Relaxed structures: P4/mmm TiAlN2(001) [rock salt (100)] on Fm-3m Co(111)

3 cells of TiAlN2(001) on 5 of Co(111), with [110] along [1-21]; the film is strained by +3.8% and −0.2% in the plane and −0.9% along its normal. The learned potential PET-MAD placed the film on the substrate, for up to three pairs of terminations. DFT then relaxed up to 6 Å on each side of the interface, with the rest of the substrate held and the rest of the film rigid, and the same atoms of each slab alone.

The interface (9 Al, 30 Co, 18 N and 9 Ti atoms), relaxed in r2SCAN+rVV10:
66
Lattice="0 4.2894 0 -6.1912 -2.1447 0 0 0 35.84" pbc="T T F"
Co -4.953 -1.43 6.512
Co -3.715 0.715 6.512
Co -1.238 0.715 6.512
Co -2.477 2.86 6.512
Co 0 2.86 6.512
Co -3.715 -0.715 8.534
Co -4.953 1.43 8.534
Co -2.477 1.43 8.534
Co 0 1.43 8.534
Co -1.238 3.575 8.534
Co -4.953 0 10.556
Co -2.477 0 10.556
Co 0 0 10.556
Co -3.715 2.145 10.556
Co -1.238 2.145 10.556
Co -4.985 -1.526 12.582
Co -3.757 0.634 12.575
Co -1.24 0.638 12.578
Co -2.497 2.796 12.559
Co -0.009 2.765 12.59
Co -2.527 1.29 14.494
Co -3.81 -0.899 14.564
Co -1.238 3.409 14.56
Co -5.025 1.194 14.749
Co -0.013 1.194 14.721
Co -2.558 -0.195 16.375
Co -3.742 1.908 16.533
Co -1.334 1.911 16.476
Co -0.207 3.984 16.938
Co -4.939 -0.312 16.986
Ti -2.669 -0.402 18.684
Ti -0.61 1.751 18.82
Ti -4.719 1.752 18.853
N -0.603 3.906 19.043
N -4.731 -0.383 19.057
N -2.672 1.76 19.103
Al -4.727 -0.406 20.995
Al -2.673 1.734 21.01
Al -0.629 3.882 20.987
N -2.674 -0.398 21.081
N -4.752 1.744 21.066
N -0.604 1.745 21.064
N -4.742 -0.413 23.143
Ti -2.679 -0.414 23.105
Ti -4.749 1.732 23.105
N -2.681 1.732 23.143
Ti -0.613 1.731 23.105
N -0.618 3.876 23.146
Al -4.744 -0.413 25.189
N -2.68 -0.413 25.189
N -4.744 1.731 25.189
Al -2.68 1.731 25.189
N -0.617 1.731 25.189
Al -0.617 3.876 25.189
N -4.745 -0.414 27.24
N -2.681 1.731 27.24
N -0.617 3.876 27.24
Ti -2.681 -0.414 27.251
Ti -4.744 1.73 27.251
Ti -0.617 1.73 27.251
Al -4.743 -0.411 29.293
Al -2.679 1.734 29.293
Al -0.616 3.878 29.293
N -2.684 -0.414 29.381
N -4.748 1.731 29.381
N -0.621 1.731 29.381

The strained slab of P4/mmm TiAlN2(001) [rock salt (100)] alone (9 Al, 18 N and 9 Ti atoms), relaxed in r2SCAN+rVV10:
36
Lattice="0 4.2894 0 -6.1912 -2.1447 0 0 0 24" pbc="T T F"
N -4.831 -0.727 6.787
Ti -2.768 -0.727 6.82
Ti -4.831 1.417 6.82
N -2.768 1.417 6.787
Ti -0.704 1.417 6.821
N -0.704 3.562 6.787
Al -4.831 -0.727 8.837
N -2.768 -0.727 8.829
N -4.831 1.417 8.829
Al -2.768 1.417 8.837
N -0.704 1.417 8.829
Al -0.704 3.562 8.837
N -4.831 -0.727 10.904
Ti -2.768 -0.728 10.904
Ti -4.831 1.417 10.904
N -2.768 1.418 10.904
Ti -0.704 1.417 10.904
N -0.704 3.562 10.904
Al -4.831 -0.727 12.976
N -2.768 -0.727 12.976
N -4.831 1.417 12.976
Al -2.768 1.417 12.976
N -0.704 1.417 12.976
Al -0.704 3.562 12.976
N -4.832 -0.728 15.027
Ti -2.768 -0.729 15.038
Ti -4.832 1.416 15.038
N -2.768 1.417 15.027
Ti -0.704 1.416 15.038
N -0.705 3.562 15.027
Al -4.83 -0.725 17.08
Al -2.767 1.42 17.08
Al -0.703 3.564 17.08
N -2.772 -0.728 17.168
N -4.836 1.417 17.168
N -0.708 1.417 17.168

The interface (9 Al, 30 Co, 18 N and 9 Ti atoms), relaxed in r2SCAN+rVV10:
66
Lattice="0 4.2894 0 -6.1912 -2.1447 0 0 0 35.84" pbc="T T F"
Co -4.953 -1.43 6.609
Co -3.715 0.715 6.609
Co -1.238 0.715 6.609
Co -2.477 2.86 6.609
Co 0 2.86 6.609
Co -3.715 -0.715 8.631
Co -4.953 1.43 8.631
Co -2.477 1.43 8.631
Co 0 1.43 8.631
Co -1.238 3.575 8.631
Co -4.953 0 10.653
Co -2.477 0 10.653
Co 0 0 10.653
Co -3.715 2.145 10.653
Co -1.238 2.145 10.653
Co -4.964 -1.468 12.672
Co -3.715 0.695 12.652
Co -1.224 0.674 12.673
Co -2.47 2.836 12.652
Co 0 2.811 12.677
Co -3.73 -0.757 14.62
Co -2.447 1.381 14.635
Co -4.985 1.336 14.702
Co -1.21 3.475 14.72
Co -0.001 1.323 14.82
Co -2.477 -0.101 16.527
Co -3.712 2.041 16.497
Co -4.871 -0.14 16.737
Co -1.318 1.994 16.79
Co -6.18 1.967 16.868
Al -4.054 1.534 18.828
Al -6.106 -0.587 18.933
Al -1.961 -0.602 18.858
N -4.073 -0.501 18.995
N -1.941 1.643 19.001
N -6.108 1.651 19.019
Ti -4.029 -0.561 20.984
Ti -6.099 1.585 20.986
Ti -1.99 1.585 20.981
N -6.103 -0.556 21.078
N -1.977 -0.556 21.065
N -4.038 1.588 21.069
Al -6.104 -0.566 23.088
N -4.039 -0.559 23.115
Al -1.976 -0.567 23.091
N -6.104 1.585 23.115
Al -4.039 1.578 23.094
N -1.976 1.584 23.115
N -6.104 -0.563 25.186
Ti -4.04 -0.563 25.186
N -1.976 -0.563 25.186
Ti -6.104 1.582 25.186
N -4.04 1.582 25.186
Ti -1.976 1.582 25.186
Al -6.104 -0.561 27.244
N -4.041 -0.564 27.244
Al -1.977 -0.561 27.244
N -6.105 1.581 27.244
Al -4.04 1.583 27.244
N -1.978 1.581 27.244
Ti -4.044 -0.565 29.231
Ti -6.108 1.58 29.231
Ti -1.981 1.58 29.231
N -6.107 -0.564 29.267
N -1.98 -0.564 29.267
N -4.044 1.581 29.267

The strained slab of P4/mmm TiAlN2(001) [rock salt (100)] alone (9 Al, 18 N and 9 Ti atoms), relaxed in r2SCAN+rVV10:
36
Lattice="0 4.2894 0 -6.1912 -2.1447 0 0 0 24" pbc="T T F"
N -4.044 -0.63 6.783
N -6.107 1.515 6.783
N -1.98 1.515 6.783
Al -6.107 -0.629 6.896
Al -1.98 -0.629 6.896
Al -4.043 1.516 6.896
N -6.107 -0.63 8.929
Ti -4.043 -0.63 8.924
N -1.979 -0.629 8.929
Ti -6.107 1.515 8.924
N -4.043 1.515 8.929
Ti -1.979 1.515 8.924
Al -6.107 -0.63 11.004
N -4.043 -0.629 11.01
Al -1.979 -0.629 11.004
N -6.107 1.515 11.01
Al -4.043 1.515 11.004
N -1.979 1.515 11.01
N -6.106 -0.63 13.084
Ti -4.043 -0.629 13.084
N -1.979 -0.629 13.084
Ti -6.106 1.515 13.084
N -4.043 1.515 13.084
Ti -1.979 1.515 13.084
Al -6.107 -0.628 15.142
N -4.044 -0.63 15.142
Al -1.98 -0.628 15.142
N -6.108 1.514 15.142
Al -4.043 1.516 15.142
N -1.98 1.514 15.142
Ti -4.047 -0.632 17.128
Ti -6.111 1.513 17.128
Ti -1.984 1.513 17.128
N -6.111 -0.631 17.165
N -1.983 -0.63 17.165
N -4.047 1.514 17.165
